Relaxed crystal structures

Hf3ZrO4Se4 (R3), relaxed in r2SCAN:
{"group": "R3", "cell": {"a": 8.228, "c": 10.066}, "sites": [["Zr", "3a", 0, 0, 0.0775], ["Hf", "9b", 0.2694, 0.3851, 0.3079], ["Se", "3a", 0, 0, 0.341], ["Se", "9b", 0.6204, 0.5611, 0.22], ["O", "3a", 0, 0, 0.6508], ["O", "9b", 0.0336, 0.7644, 0.117]]}

HfZrO2Se2 (R3), relaxed in r2SCAN:
{"group": "R3", "cell": {"a": 8.239, "c": 20.18}, "sites": [["Zr", "3a", 0, 0, 0.0387], ["Hf", "3a", 0, 0, 0.5369], ["Hf", "9b", 0.7298, 0.6145, 0.153], ["Zr", "9b", 0.7305, 0.6156, 0.6527], ["Se", "3a", 0, 0, 0.1704], ["Se", "3a", 0, 0, 0.6685], ["Se", "9b", 0.3794, 0.4387, 0.1091], ["Se", "9b", 0.3786, 0.4402, 0.6088], ["O", "3a", 0, 0, 0.3247], ["O", "3a", 0, 0, 0.8238], ["O", "9b", 0.9654, 0.2338, 0.0584], ["O", "9b", 0.9672, 0.2326, 0.5563]]}

HfZrO2Se2 (P4mm), relaxed in r2SCAN:
{"group": "P4mm", "cell": {"a": 3.515, "c": 8.555}, "sites": [["Hf", "1a", 0, 0, 0.171], ["Zr", "1b", 0.5, 0.5, 0.8788], ["Se", "1b", 0.5, 0.5, 0.3366], ["Se", "1a", 0, 0, 0.7138], ["O", "2c", 0.5, 0, 0.0269]]}

HfZrO2Se2 (R3m), relaxed in r2SCAN:
{"group": "R3m", "cell": {"a": 3.659, "c": 28.729}, "sites": [["Hf", "3a", 0, 0, 0.1196], ["Zr", "3a", 0, 0, 0.8862], ["O", "3a", 0, 0, 0.1947], ["O", "3a", 0, 0, 0.8104], ["Se", "3a", 0, 0, 0.3961], ["Se", "3a", 0, 0, 0.6107]]}
